Relaxed crystal structures

CaSiTeO6 (P312), relaxed in HSEsol:
{"group": "P312", "cell": {"a": 4.88, "c": 5.043}, "sites": [["Ca", "1a", 0, 0, 0], ["Si", "1d", "1/3", "2/3", 0.5], ["Te", "1f", "2/3", "1/3", 0.5], ["O", "6l", 0.018, 0.384, 0.7028]]}
